Relaxed structures from a DFT study of the MnP-type NiSi(010) / about 5 Å of melt-quenched TiN / MnP-type NiSi(010) junction

They can include metastable forms and reference structures, such as a clean host or a free molecule. Learned potentials proposed many of the starting structures, and made any amorphous part.

The stack (19 N, 84 Ni, 84 Si and 19 Ti atoms), relaxed in r2SCAN under constraints:
206
Lattice="7.5598 0 0 -2.807 11.2978 0 0 0 40" pbc="T T F"
Si 1.579 0.156 6.5
Si 6.043 0.783 6.5
Ni 2.607 2.285 6.5
Ni 0.377 3.708 6.5
Si 5.684 3.922 6.5
Si 2.587 4.549 6.5
Ni -0.849 6.051 6.5
Ni 4.482 7.474 6.5
Si 2.228 7.688 6.5
Si -0.868 8.315 6.5
Ni 3.255 9.817 6.5
Ni 1.026 11.24 6.5
Ni 0 0 8.172
Si 4.124 1.502 8.172
Si 1.027 2.13 8.172
Ni 6.333 2.343 8.172
Ni 4.104 3.766 8.172
Si 0.668 5.268 8.172
Si 5.132 5.896 8.172
Ni 2.878 6.109 8.172
Ni 0.649 7.532 8.172
Si 4.772 9.034 8.172
Si 1.676 9.662 8.172
Ni -0.578 9.875 8.172
Si 1.579 0.156 9.844
Si 6.043 0.783 9.844
Ni 2.607 2.285 9.844
Ni 0.377 3.708 9.844
Si 5.684 3.922 9.844
Si 2.587 4.549 9.844
Ni -0.849 6.051 9.844
Ni 4.482 7.474 9.844
Si 2.228 7.688 9.844
Si -0.868 8.315 9.844
Ni 3.255 9.817 9.844
Ni 1.026 11.24 9.844
Si 4.134 1.472 11.526
Si 1.016 2.119 11.503
Ni 6.335 2.336 11.522
Ni 4.104 3.764 11.499
Si 0.67 5.261 11.51
Si 5.104 5.918 11.5
Ni 2.865 6.122 11.509
Ni 0.642 7.536 11.498
Si 4.773 9.016 11.525
Si 1.657 9.668 11.508
Ni -0.589 9.88 11.522
Ni -2.804 11.293 11.501
Ni 2.614 2.281 13.115
Si 5.708 3.945 13.129
Ni -0.853 6.061 13.115
Ni 3.259 9.798 13.147
Si 1.575 0.162 13.207
Si 6.059 0.744 13.172
Ni 0.396 3.709 13.206
Si 2.554 4.565 13.158
Si 2.205 7.692 13.183
Si -0.881 8.319 13.178
Ni 1.042 11.22 13.241
Ni 4.467 7.495 13.252
Ni 4.065 3.749 14.708
Si 4.123 1.536 14.846
Ni 6.369 2.326 14.763
Si 5.117 5.868 14.805
Ni 0.623 7.548 14.844
Ni -0.573 9.86 14.835
Si 1.11 2.098 14.87
Si 0.654 5.332 14.852
Ni 2.837 6.103 14.874
Si 4.722 9.147 14.892
Si 1.716 9.613 14.884
Ni 0.033 0.045 14.951
Ni 0.429 3.712 16.292
Si 5.678 3.926 16.256
Ni 4.43 7.463 16.29
Si -1.006 8.219 16.438
Ni 1.114 11.22 16.351
Si 6.104 0.84 16.502
Si 2.678 4.432 16.481
Ni -0.906 5.975 16.464
Si 2.225 7.7 16.538
Ni 2.596 2.097 16.58
Ni 3.156 9.808 16.648
Si -1.125 11.192 16.637
N 6.397 1.594 18.09
N 1.407 7.571 18.073
Ti 4.676 5.814 18.247
Ti 1.004 5.541 18.337
N -1.61 10.672 18.251
Ti 0.392 9.382 18.404
N 2.955 1.747 18.507
N -0.899 5.815 18.505
Ti 4.811 8.853 18.501
Ti 0.848 1.581 18.628
Ti 6.434 3.654 18.587
Ti 4.566 0.751 18.689
N 3.115 9.857 18.651
Ti 2.992 3.536 18.928
N 0.884 3.605 19.01
N 4.81 4.263 19.576
N 4.187 7.199 19.599
Ti 2.267 7.629 19.835
N 0.671 10.72 19.94
N -1.024 8.587 20.123
Ti -1.493 10.583 20.204
Ti -0.677 6.686 20.326
N 1.339 5.941 20.407
N 1.001 1.281 20.486
Ti 2.876 10.475 20.456
N 5.138 1.14 20.817
Ti 3.684 5.529 20.854
N 2.929 3.546 21.037
Ti 1.02 3.958 20.972
Ti 2.951 1.24 21.104
Ti 5.073 3.012 21.21
Ti 4.647 8.201 21.398
Ti 0.563 9.268 21.382
N 2.518 8.763 21.488
N 4.598 10.369 21.528
N 5.571 6.229 21.69
N -0.624 3.148 21.847
Ti -0.016 1.059 22.113
Ni 4.781 0.302 22.659
Ni 2.842 4.255 22.935
Si 2.872 9.624 23.042
Si -0.285 10.873 23.238
Ni 0.999 6.059 23.3
Si -1.245 6.398 23.267
Si 3.252 6.537 23.31
Ni -2.393 9.926 23.327
Si 2.023 2.196 23.426
Si 6.447 3.142 23.53
Ni -0.233 8.471 23.502
Ni 4.304 2.397 23.624
Si 4.429 4.176 24.807
Si 1.574 4.504 24.845
Si 1.359 7.642 24.834
Ni 1.339 9.964 24.778
Si 0.618 0.172 24.933
Si 5.162 0.77 24.896
Ni -0.691 4.808 24.923
Ni 3.491 8.491 24.879
Ni 0.466 2.412 25.009
Ni 4.753 6.3 25.04
Si -1.853 8.365 24.961
Ni 2.858 0.948 25.132
Ni 4.427 2.413 26.491
Ni -0.198 8.451 26.534
Si 2.804 10.1 26.549
Ni 6.648 0.938 26.589
Si 2.154 2.639 26.59
Si 6.582 3.242 26.615
Ni 3.164 4.741 26.631
Ni 1.002 6.134 26.572
Si -1.233 6.366 26.644
Si 3.179 7.004 26.608
Ni 5.064 9.89 26.63
Si -0.265 10.663 26.622
Si 5.063 0.816 28.234
Ni 2.813 1.013 28.224
Si 4.701 3.92 28.23
Si -1.812 8.329 28.245
Si 0.609 0.174 28.259
Ni 0.581 2.441 28.264
Si 1.603 4.568 28.28
Ni -0.635 4.781 28.282
Ni 4.695 6.202 28.272
Si 1.26 7.703 28.25
Ni 3.475 8.554 28.272
Ni 1.25 9.962 28.27
Ni 6.657 0.957 29.925
Ni 4.428 2.379 29.925
Si 2.174 2.593 29.925
Si 6.638 3.22 29.925
Ni 3.202 4.723 29.925
Ni 0.972 6.145 29.925
Si -1.281 6.359 29.925
Si 3.182 6.986 29.925
Ni -0.254 8.489 29.925
Ni 5.077 9.911 29.925
Si 2.823 10.125 29.925
Si -0.273 10.752 29.925
Si 0.614 0.174 31.597
Si 5.078 0.801 31.597
Ni 2.824 1.014 31.597
Ni 0.595 2.437 31.597
Si 4.719 3.94 31.597
Si 1.622 4.567 31.597
Ni -0.631 4.78 31.597
Ni 4.699 6.203 31.597
Si 1.263 7.706 31.597
Si -1.833 8.333 31.597
Ni 3.473 8.546 31.597
Ni 1.244 9.969 31.597
Ni 6.657 0.957 33.269
Ni 4.428 2.379 33.269
Si 2.174 2.593 33.269
Si 6.638 3.22 33.269
Ni 3.202 4.723 33.269
Ni 0.972 6.145 33.269
Si -1.281 6.359 33.269
Si 3.182 6.986 33.269
Ni -0.254 8.489 33.269
Ni 5.077 9.911 33.269
Si 2.823 10.125 33.269
Si -0.273 10.752 33.269

The stack (19 N, 84 Ni, 84 Si and 19 Ti atoms), relaxed in r2SCAN under constraints:
206
Lattice="7.5598 0 0 -2.807 11.2978 0 0 0 40" pbc="T T F"
Si 1.579 0.156 6.5
Si 6.043 0.783 6.5
Ni 2.607 2.285 6.5
Ni 0.377 3.708 6.5
Si 5.684 3.922 6.5
Si 2.587 4.549 6.5
Ni -0.849 6.051 6.5
Ni 4.482 7.474 6.5
Si 2.228 7.688 6.5
Si -0.868 8.315 6.5
Ni 3.255 9.817 6.5
Ni 1.026 11.24 6.5
Ni 0 0 8.172
Si 4.124 1.502 8.172
Si 1.027 2.13 8.172
Ni 6.333 2.343 8.172
Ni 4.104 3.766 8.172
Si 0.668 5.268 8.172
Si 5.132 5.896 8.172
Ni 2.878 6.109 8.172
Ni 0.649 7.532 8.172
Si 4.772 9.034 8.172
Si 1.676 9.662 8.172
Ni -0.578 9.875 8.172
Si 1.579 0.156 9.844
Si 6.043 0.783 9.844
Ni 2.607 2.285 9.844
Ni 0.377 3.708 9.844
Si 5.684 3.922 9.844
Si 2.587 4.549 9.844
Ni -0.849 6.051 9.844
Ni 4.482 7.474 9.844
Si 2.228 7.688 9.844
Si -0.868 8.315 9.844
Ni 3.255 9.817 9.844
Ni 1.026 11.24 9.844
Ni 0.001 0.017 11.525
Si 4.123 1.487 11.529
Si 1.036 2.109 11.507
Ni 6.331 2.332 11.507
Ni 4.099 3.755 11.515
Si 0.651 5.275 11.509
Si 5.136 5.881 11.513
Ni 2.871 6.115 11.49
Ni 0.639 7.542 11.522
Si 4.789 9.067 11.481
Si 1.683 9.675 11.513
Ni -0.571 9.89 11.508
Ni 0.371 3.663 13.145
Si 2.538 4.541 13.133
Ni 4.469 7.505 13.098
Si 2.242 7.739 13.148
Si 1.602 0.148 13.202
Si 6.07 0.8 13.231
Ni 2.582 2.26 13.198
Si 5.687 3.888 13.176
Ni -0.856 6.039 13.2
Si -0.89 8.338 13.186
Ni 3.28 9.824 13.178
Ni 1.057 11.231 13.204
Si 4.973 5.923 14.688
Ni 0.666 7.533 14.736
Ni 4.009 3.765 14.752
Si 0.728 5.168 14.83
Ni 2.791 6.121 14.823
Si 4.141 1.487 14.868
Ni 6.301 2.369 14.938
Si 4.782 9.001 14.905
Si 1.729 9.673 14.934
Ni -0.555 9.879 14.877
Ni -2.764 11.269 14.853
Si 0.987 2.167 14.954
Ni -0.858 6.042 16.018
Ni 2.661 2.244 16.394
Si 5.514 4.174 16.351
Si 6.103 0.665 16.469
Si 2.494 4.501 16.515
Ni 4.54 7.38 16.475
Si 2.121 7.683 16.479
Si -0.725 8.217 16.484
Si 1.648 0.161 16.602
Ni 0.294 3.771 16.65
Ni 1.092 11.265 16.56
Ni 3.259 9.698 16.658
Ti 5.765 2.471 18.222
N 4.728 6.632 18.271
Ti 0.711 9.316 18.334
N 4.184 9.479 18.347
Ti -1.121 5.498 18.424
Ti 4.714 11.244 18.639
N -0.196 3.628 18.678
Ti 3.803 4.927 18.792
Ti 3.145 7.697 18.846
N 3.785 2.819 18.885
Ti -1.896 8.367 18.855
Ti 3.494 0.887 18.984
Ti 1.677 3.04 18.978
N 5.875 0.883 19.349
N 1.545 1.155 19.28
N 2.283 5.974 19.637
N -0.743 9.755 19.697
N 1.882 8.851 20.013
N 5.38 4.749 20.075
Ti 0.76 7.144 20.352
N 4.622 7.964 20.604
Ti -0.532 3.783 20.717
N 1.555 3.106 21.043
Ti 4.12 3.08 20.951
N 3.67 0.904 21.059
Ti 0.696 10.066 21.089
Ti 5.719 0.685 21.194
Ti 1.641 1.119 21.226
Ti 2.062 5.027 21.345
N 0.059 5.477 21.405
Ti 5.772 6.353 21.365
Ti -1.798 9.413 21.477
Ti 3.062 8.509 21.623
N 4.763 11.245 21.614
N 5.948 2.527 21.798
N -0.334 8.09 21.813
N 3.761 4.598 22.198
N 2.032 6.979 22.328
Ni 3.51 1.349 23.284
Ni 1.318 2.838 23.291
Ni -0.11 5.063 23.344
Si 0.395 7.356 23.251
Si 4.25 10.917 23.322
Si 6.569 2.9 23.413
Ni 2.075 10.216 23.393
Si -0.172 10.532 23.48
Si 3.472 3.635 23.612
Ni 5.341 6.435 23.748
Si 3.164 6.759 23.713
Ni 4.252 8.759 23.779
Si 1.956 1.217 24.919
Ni -0.299 1.318 24.916
Si 5.013 0.53 24.976
Si 1.48 4.321 25.004
Ni 5.003 2.758 25.086
Si 6.037 4.822 25.104
Si 2.541 8.711 25.149
Ni 0.365 8.887 25.068
Ni -1.813 10.336 25.055
Si -1.72 8.061 25.158
Ni 3.744 5.126 25.291
Ni 1.513 6.553 25.262
Ni 3.525 1.283 26.724
Ni 1.288 2.688 26.701
Si 6.605 2.887 26.724
Ni 4.198 8.87 26.701
Ni 1.949 10.297 26.745
Si -0.299 10.492 26.744
Si 4.174 11.15 26.686
Si 3.451 3.508 26.791
Ni 0.064 5.028 26.789
Ni 5.42 6.472 26.759
Si 3.164 6.756 26.831
Si 0.029 7.328 26.818
Si 5.051 0.521 28.416
Si 1.946 1.154 28.404
Ni -0.311 1.357 28.418
Ni 5.019 2.77 28.42
Si 1.576 4.255 28.412
Si 6.045 4.885 28.425
Ni 3.792 5.111 28.404
Ni 1.568 6.546 28.443
Si -1.881 8.065 28.413
Si 2.606 8.713 28.405
Ni 0.342 8.908 28.443
Ni -1.89 10.329 28.399
Ni 3.525 1.299 30.085
Ni 1.296 2.722 30.085
Si 6.602 2.935 30.085
Si 3.506 3.562 30.085
Ni 0.07 5.065 30.085
Ni 5.4 6.488 30.085
Si 3.147 6.701 30.085
Si 0.05 7.328 30.085
Ni 4.174 8.831 30.085
Ni 1.945 10.254 30.085
Si -0.309 10.467 30.085
Si 4.155 11.094 30.085
Si 5.042 0.516 31.757
Si 1.946 1.143 31.757
Ni -0.308 1.357 31.757
Ni 5.023 2.78 31.757
Si 1.587 4.282 31.757
Si 6.05 4.909 31.757
Ni 3.797 5.123 31.757
Ni 1.567 6.545 31.757
Si -1.869 8.048 31.757
Si 2.595 8.675 31.757
Ni 0.341 8.889 31.757
Ni -1.888 10.311 31.757
Ni 3.525 1.299 33.429
Ni 1.296 2.722 33.429
Si 6.602 2.935 33.429
Si 3.506 3.562 33.429
Ni 0.07 5.065 33.429
Ni 5.4 6.488 33.429
Si 3.147 6.701 33.429
Si 0.05 7.328 33.429
Ni 4.174 8.831 33.429
Ni 1.945 10.254 33.429
Si -0.309 10.467 33.429
Si 4.155 11.094 33.429

The stack (19 N, 84 Ni, 84 Si and 19 Ti atoms), relaxed in r2SCAN under constraints:
206
Lattice="7.5598 0 0 -2.807 11.2978 0 0 0 40" pbc="T T F"
Si 1.579 0.156 6.5
Si 6.043 0.783 6.5
Ni 2.607 2.285 6.5
Ni 0.377 3.708 6.5
Si 5.684 3.922 6.5
Si 2.587 4.549 6.5
Ni -0.849 6.051 6.5
Ni 4.482 7.474 6.5
Si 2.228 7.688 6.5
Si -0.868 8.315 6.5
Ni 3.255 9.817 6.5
Ni 1.026 11.24 6.5
Ni 0 0 8.172
Si 4.124 1.502 8.172
Si 1.027 2.13 8.172
Ni 6.333 2.343 8.172
Ni 4.104 3.766 8.172
Si 0.668 5.268 8.172
Si 5.132 5.896 8.172
Ni 2.878 6.109 8.172
Ni 0.649 7.532 8.172
Si 4.772 9.034 8.172
Si 1.676 9.662 8.172
Ni -0.578 9.875 8.172
Si 1.579 0.156 9.844
Si 6.043 0.783 9.844
Ni 2.607 2.285 9.844
Ni 0.377 3.708 9.844
Si 5.684 3.922 9.844
Si 2.587 4.549 9.844
Ni -0.849 6.051 9.844
Ni 4.482 7.474 9.844
Si 2.228 7.688 9.844
Si -0.868 8.315 9.844
Ni 3.255 9.817 9.844
Ni 1.026 11.24 9.844
Si 4.136 1.502 11.505
Si 1.014 2.112 11.49
Ni 6.325 2.338 11.499
Ni 4.102 3.774 11.494
Si 0.686 5.288 11.494
Si 5.13 5.899 11.515
Ni 2.874 6.124 11.514
Ni 0.64 7.542 11.511
Si 4.779 9.033 11.518
Si 1.673 9.65 11.514
Ni -0.58 9.873 11.507
Ni 4.75 11.296 11.522
Ni 2.61 2.301 13.117
Ni 0.377 3.703 13.116
Si 1.589 0.13 13.182
Si 6.018 0.766 13.188
Si 5.692 3.92 13.158
Si 2.597 4.548 13.179
Ni -0.812 6.048 13.163
Ni 4.461 7.486 13.172
Si 2.191 7.706 13.224
Si -0.88 8.304 13.213
Ni 3.25 9.807 13.174
Ni 1.017 11.237 13.194
Ni 0.014 0.031 14.734
Si 4.083 1.529 14.824
Si 1.02 2.165 14.777
Ni 6.271 2.304 14.832
Ni 4.144 3.811 14.841
Si 0.755 5.224 14.837
Si 5.166 5.938 14.764
Ni 2.88 6.091 14.816
Si 1.623 9.715 14.831
Ni -0.721 9.821 14.869
Ni 0.69 7.593 14.962
Si 4.596 8.985 15.013
Ni 2.622 2.386 16.34
Ni -0.703 6.052 16.33
Si 1.83 0.303 16.403
Ni 0.251 3.588 16.442
Si 5.704 4.125 16.5
Ni 4.471 7.178 16.583
Ni 2.869 9.084 16.609
Si -1.029 8.271 16.689
Si 3.415 4.932 16.832
Si 6.65 1.658 16.944
Si 2.003 6.911 16.854
Ni 0.561 9.981 16.923
N 0.298 0.383 17.382
N 2.617 3.669 17.804
N 5.392 1.429 18.134
N 2.028 9.763 18.183
Ti 1.401 2.005 18.617
Ti 5.681 5.827 18.631
Ti 1.199 4.995 18.746
Ti -1.487 10.264 18.706
Ti 3.598 10.978 18.737
Ti 4.3 2.983 18.767
Ti 3.412 8.01 19.036
Ti 0.663 8.372 18.973
Ti 3.958 0.13 19.101
N -0.116 6.374 19.535
N 0.408 3.343 19.633
N 4.6 9.358 19.572
N 0.406 0.488 19.948
N 5.24 4.259 19.918
N 4.63 6.797 19.945
N 3.054 1.817 19.983
N -0.127 9.892 20.155
N 2.335 5.199 20.348
N 2.059 8.214 20.452
N 2.546 11.268 20.552
Ti -1.584 7.997 20.726
Ti -0.669 4.771 20.869
Ti 2.005 0.307 21.05
Ti -0.41 1.958 21.037
Ti 2.013 3.362 21.066
Ti 4.041 5.359 21.168
Ti 1.246 6.687 21.263
Ti 4.242 10.356 21.319
Ti 1.395 9.767 21.492
Ti 4.371 1.519 21.731
N -0.739 6.5 21.961
N 0.343 3.607 22.094
N 3.672 3.408 22.163
N 4.926 8.677 22.233
Ni 0.608 0.44 23.363
Ni 4.975 4.239 23.438
Si 3.769 8.005 23.387
Ni -0.988 9.428 23.372
Si 2.877 0.218 23.461
Ni 2.794 5.935 23.515
Si -0.584 7.181 23.535
Si 3.103 10.925 23.514
Si -0.416 3.804 23.622
Ni 1.493 8.082 23.622
Ni 6.075 1.836 23.672
Si 2.825 3.67 23.724
Ni 2.409 1.877 25.134
Ni -1.003 5.557 25.128
Si 4.347 5.838 25.104
Si 1.181 6.418 25.129
Si 0.678 9.614 25.062
Si -2.367 10.244 25.11
Ni 4.505 0.416 25.156
Si 0.182 1.95 25.155
Si 4.618 2.702 25.174
Ni 1.183 4.171 25.215
Ni 5.319 7.95 25.157
Ni 3.009 9.386 25.196
Si 3.004 0.251 26.831
Ni 6.113 1.898 26.813
Si -0.41 4.011 26.847
Ni 2.7 5.676 26.783
Si -0.769 7.153 26.811
Si 3.705 7.796 26.797
Ni 1.42 8.012 26.764
Ni -0.817 9.435 26.814
Si 3.303 10.938 26.814
Ni 0.765 0.467 26.856
Si 2.709 3.402 26.852
Ni 4.908 4.256 26.853
Ni 4.614 0.409 28.486
Ni 2.39 1.831 28.498
Si 0.135 2.059 28.49
Si 4.602 2.669 28.495
Ni 1.173 4.188 28.497
Ni -1.057 5.61 28.496
Si 4.242 5.831 28.487
Si 1.161 6.46 28.458
Ni 5.27 7.943 28.487
Ni 3.028 9.363 28.476
Si 0.775 9.573 28.473
Si -2.33 10.198 28.498
Si 3.038 0.26 30.153
Ni 0.784 0.473 30.153
Ni 6.115 1.896 30.153
Si 2.678 3.399 30.153
Si -0.418 4.026 30.153
Ni 4.888 4.239 30.153
Ni 2.659 5.662 30.153
Si -0.777 7.165 30.153
Si 3.686 7.792 30.153
Ni 1.433 8.005 30.153
Ni -0.796 9.428 30.153
Si 3.327 10.931 30.153
Ni 4.617 0.416 31.825
Ni 2.388 1.839 31.825
Si 0.134 2.052 31.825
Si 4.598 2.679 31.825
Ni 1.162 4.182 31.825
Ni -1.068 5.604 31.825
Si 4.238 5.818 31.825
Si 1.142 6.445 31.825
Ni 5.266 7.948 31.825
Ni 3.037 9.37 31.825
Si 0.783 9.584 31.825
Si -2.313 10.211 31.825
Si 3.038 0.26 33.497
Ni 0.784 0.473 33.497
Ni 6.115 1.896 33.497
Si 2.678 3.399 33.497
Si -0.418 4.026 33.497
Ni 4.888 4.239 33.497
Ni 2.659 5.662 33.497
Si -0.777 7.165 33.497
Si 3.686 7.792 33.497
Ni 1.433 8.005 33.497
Ni -0.796 9.428 33.497
Si 3.327 10.931 33.497

One of the parted halves (19 N, 42 Ni, 42 Si and 19 Ti atoms), relaxed in r2SCAN with the first 36 atoms held:
122
Lattice="7.5598 0 0 -2.807 11.2978 0 0 0 40" pbc="T T F"
Si 1.579 0.156 6.5
Si 6.043 0.783 6.5
Ni 2.607 2.285 6.5
Ni 0.377 3.708 6.5
Si 5.684 3.922 6.5
Si 2.587 4.549 6.5
Ni -0.849 6.051 6.5
Ni 4.482 7.474 6.5
Si 2.228 7.688 6.5
Si -0.868 8.315 6.5
Ni 3.255 9.817 6.5
Ni 1.026 11.24 6.5
Ni 0 0 8.172
Si 4.124 1.502 8.172
Si 1.027 2.13 8.172
Ni 6.333 2.343 8.172
Ni 4.104 3.766 8.172
Si 0.668 5.268 8.172
Si 5.132 5.896 8.172
Ni 2.878 6.109 8.172
Ni 0.649 7.532 8.172
Si 4.772 9.034 8.172
Si 1.676 9.662 8.172
Ni -0.578 9.875 8.172
Si 1.579 0.156 9.844
Si 6.043 0.783 9.844
Ni 2.607 2.285 9.844
Ni 0.377 3.708 9.844
Si 5.684 3.922 9.844
Si 2.587 4.549 9.844
Ni -0.849 6.051 9.844
Ni 4.482 7.474 9.844
Si 2.228 7.688 9.844
Si -0.868 8.315 9.844
Ni 3.255 9.817 9.844
Ni 1.026 11.24 9.844
Si 4.112 1.477 11.543
Si 1.025 2.111 11.505
Ni 6.338 2.328 11.514
Ni 4.103 3.765 11.522
Si 0.674 5.264 11.498
Si 5.123 5.915 11.501
Ni 2.875 6.121 11.493
Ni 0.647 7.539 11.499
Si 4.768 9.027 11.526
Si 1.652 9.685 11.52
Ni -0.593 9.886 11.519
Ni 4.752 11.296 11.505
Si 5.757 3.956 13.095
Si 2.529 4.576 13.15
Ni -0.825 6.051 13.12
Si 1.559 0.188 13.222
Si 6.041 0.749 13.172
Ni 2.585 2.288 13.162
Ni 0.411 3.697 13.188
Ni 4.479 7.48 13.223
Si 2.227 7.658 13.168
Si -0.868 8.32 13.172
Ni 3.239 9.801 13.167
Ni 1.021 11.248 13.277
Ni 4.104 3.785 14.603
Ni 6.362 2.334 14.754
Si 5.131 5.871 14.801
Ni 0.625 7.453 14.781
Si 4.765 9.143 14.812
Si 1.649 9.584 14.846
Si 4.021 1.611 14.911
Ni 2.841 6.042 14.898
Ni -0.59 9.887 14.852
Ni 0.019 0.058 14.954
Si 1.082 2.179 14.988
Si 0.651 5.185 14.978
Si 5.667 3.896 16.245
Ni 4.409 7.508 16.248
Si -0.979 8.157 16.298
Ni 1.051 11.227 16.322
Si 6.01 0.803 16.421
Si 2.188 7.665 16.446
Ni 3.21 9.758 16.422
Si 2.755 4.308 16.459
Ni -0.945 5.931 16.471
Ni 0.561 3.713 16.712
Si -1.293 11.18 16.711
Ni 2.51 1.956 16.821
N 1.28 7.553 17.943
N 6.336 1.589 17.992
Ti 4.334 5.78 18.052
Ti 0.333 9.608 18.064
N -1.608 10.492 18.395
N -1.277 5.865 18.455
Ti 5.279 8.562 18.549
Ti 4.68 0.901 18.743
Ti 0.683 1.534 18.689
Ti 6.155 3.649 18.67
N 2.808 1.63 18.813
Ti 0.597 5.835 18.85
N 0.587 3.645 18.896
Ti 2.664 3.584 18.932
Ti 2.539 8.371 19.147
N 1.961 10.263 19.077
N 3.972 7.08 19.494
N 4.502 4.496 19.673
Ti 5.764 6.354 20.438
N -1.706 8.37 20.536
Ti -1.818 10.453 20.527
N 0.272 6.27 20.648
N 0.747 1.287 20.675
Ti 2.777 1.326 20.774
Ti 3.166 5.49 20.847
N 4.807 1.192 20.926
Ti 0.603 3.339 20.955
Ti 0.2 8.333 20.953
Ti 1.997 10.44 20.997
Ti 4.865 3.152 21.141
N 2.148 8.411 21.126
N 2.653 3.439 21.153
N 0.01 10.464 21.199
Ti 4.06 8.314 21.438
Ti 6.663 1.08 21.613
N 4.016 10.376 21.699
N 4.409 6.353 21.923
N 6.603 3.02 22.032

One of the parted halves (42 Ni and 42 Si atoms), relaxed in r2SCAN with the first 36 atoms held:
84
Lattice="7.5598 0 0 -2.807 11.2978 0 0 0 40" pbc="T T F"
Ni 6.657 0.957 29.925
Ni 4.428 2.379 29.925
Si 2.174 2.593 29.925
Si 6.638 3.22 29.925
Ni 3.202 4.723 29.925
Ni 0.972 6.145 29.925
Si -1.281 6.359 29.925
Si 3.182 6.986 29.925
Ni -0.254 8.489 29.925
Ni 5.077 9.911 29.925
Si 2.823 10.125 29.925
Si -0.273 10.752 29.925
Si 0.614 0.174 31.597
Si 5.078 0.801 31.597
Ni 2.824 1.014 31.597
Ni 0.595 2.437 31.597
Si 4.719 3.94 31.597
Si 1.622 4.567 31.597
Ni -0.631 4.78 31.597
Ni 4.699 6.203 31.597
Si 1.263 7.706 31.597
Si -1.833 8.333 31.597
Ni 3.473 8.546 31.597
Ni 1.244 9.969 31.597
Ni 6.657 0.957 33.269
Ni 4.428 2.379 33.269
Si 2.174 2.593 33.269
Si 6.638 3.22 33.269
Ni 3.202 4.723 33.269
Ni 0.972 6.145 33.269
Si -1.281 6.359 33.269
Si 3.182 6.986 33.269
Ni -0.254 8.489 33.269
Ni 5.077 9.911 33.269
Si 2.823 10.125 33.269
Si -0.273 10.752 33.269
Ni 4.315 0.012 22.893
Si 2.793 9.551 23.114
Si -0.523 10.647 23.247
Si 2.198 2.77 23.293
Si 3.083 7.059 23.276
Ni 4.407 2.407 23.377
Si 6.539 2.988 23.429
Ni 3.197 4.779 23.424
Si -1.212 6.425 23.353
Ni -0.183 8.439 23.422
Ni 5.024 9.744 23.44
Ni 1.003 6.143 23.458
Si 0.506 0.182 24.821
Si 5.058 0.827 24.863
Ni 2.762 0.999 24.859
Ni 0.611 2.44 24.901
Si 4.692 3.974 24.934
Ni -0.648 4.755 24.941
Ni 4.711 6.233 24.923
Si 1.607 4.588 24.965
Si 1.296 7.72 24.993
Si -1.803 8.313 24.987
Ni 1.219 9.959 24.971
Ni 3.493 8.523 25.089
Ni 6.652 0.955 26.516
Ni 4.424 2.372 26.618
Si 2.183 2.567 26.57
Si 6.627 3.209 26.572
Ni 3.208 4.707 26.638
Si -1.282 6.358 26.594
Si 3.172 6.939 26.639
Ni 5.076 9.922 26.609
Si 2.809 10.17 26.572
Si -0.303 10.779 26.56
Ni 0.967 6.132 26.652
Ni -0.249 8.5 26.658
Si 5.09 0.8 28.249
Ni 0.584 2.435 28.242
Ni 3.463 8.562 28.247
Si 0.611 0.18 28.252
Ni 2.82 1.018 28.268
Si 4.728 3.935 28.269
Si 1.613 4.543 28.275
Ni -0.641 4.775 28.25
Ni 4.699 6.199 28.278
Si 1.275 7.722 28.283
Si -1.85 8.331 28.274
Ni 1.238 9.994 28.257

One of the parted halves (42 Ni and 42 Si atoms), relaxed in r2SCAN with the first 36 atoms held:
84
Lattice="7.5598 0 0 -2.807 11.2978 0 0 0 40" pbc="T T F"
Si 1.579 0.156 6.5
Si 6.043 0.783 6.5
Ni 2.607 2.285 6.5
Ni 0.377 3.708 6.5
Si 5.684 3.922 6.5
Si 2.587 4.549 6.5
Ni -0.849 6.051 6.5
Ni 4.482 7.474 6.5
Si 2.228 7.688 6.5
Si -0.868 8.315 6.5
Ni 3.255 9.817 6.5
Ni 1.026 11.24 6.5
Ni 0 0 8.172
Si 4.124 1.502 8.172
Si 1.027 2.13 8.172
Ni 6.333 2.343 8.172
Ni 4.104 3.766 8.172
Si 0.668 5.268 8.172
Si 5.132 5.896 8.172
Ni 2.878 6.109 8.172
Ni 0.649 7.532 8.172
Si 4.772 9.034 8.172
Si 1.676 9.662 8.172
Ni -0.578 9.875 8.172
Si 1.579 0.156 9.844
Si 6.043 0.783 9.844
Ni 2.607 2.285 9.844
Ni 0.377 3.708 9.844
Si 5.684 3.922 9.844
Si 2.587 4.549 9.844
Ni -0.849 6.051 9.844
Ni 4.482 7.474 9.844
Si 2.228 7.688 9.844
Si -0.868 8.315 9.844
Ni 3.255 9.817 9.844
Ni 1.026 11.24 9.844
Ni 7.556 0.007 11.513
Si 4.134 1.508 11.5
Si 1.02 2.12 11.499
Ni 6.326 2.349 11.512
Ni 4.1 3.773 11.512
Si 0.678 5.274 11.499
Si 5.124 5.886 11.499
Ni 2.87 6.115 11.512
Ni 0.645 7.539 11.512
Si 4.783 9.04 11.499
Si 1.669 9.653 11.499
Ni -0.585 9.881 11.512
Ni 2.609 2.285 13.145
Ni 0.378 3.705 13.146
Ni -0.846 6.051 13.144
Ni 4.482 7.471 13.145
Ni 3.257 9.817 13.146
Ni 1.026 11.237 13.147
Si 1.584 0.164 13.186
Si 6.034 0.779 13.187
Si 5.689 3.93 13.186
Si 2.579 4.545 13.186
Si 2.233 7.696 13.186
Si -0.877 8.311 13.186
Ni 0.011 0.004 14.837
Si 4.115 1.515 14.839
Si 1.016 2.138 14.84
Ni 6.328 2.334 14.837
Ni 4.115 3.771 14.836
Si 0.66 5.281 14.838
Si 5.121 5.904 14.838
Ni 2.873 6.099 14.834
Ni 0.659 7.536 14.836
Si 4.763 9.045 14.839
Si 1.664 9.668 14.84
Ni -0.584 9.865 14.839
Si 5.97 0.739 16.446
Ni 2.621 2.264 16.368
Ni 0.4 3.693 16.369
Si 5.731 3.992 16.449
Si 2.515 4.509 16.447
Ni -0.834 6.028 16.368
Ni 4.502 7.456 16.369
Si -0.942 8.272 16.447
Ni 3.269 9.792 16.368
Ni 1.048 11.223 16.368
Si 1.627 0.227 16.45
Si 2.274 7.755 16.45
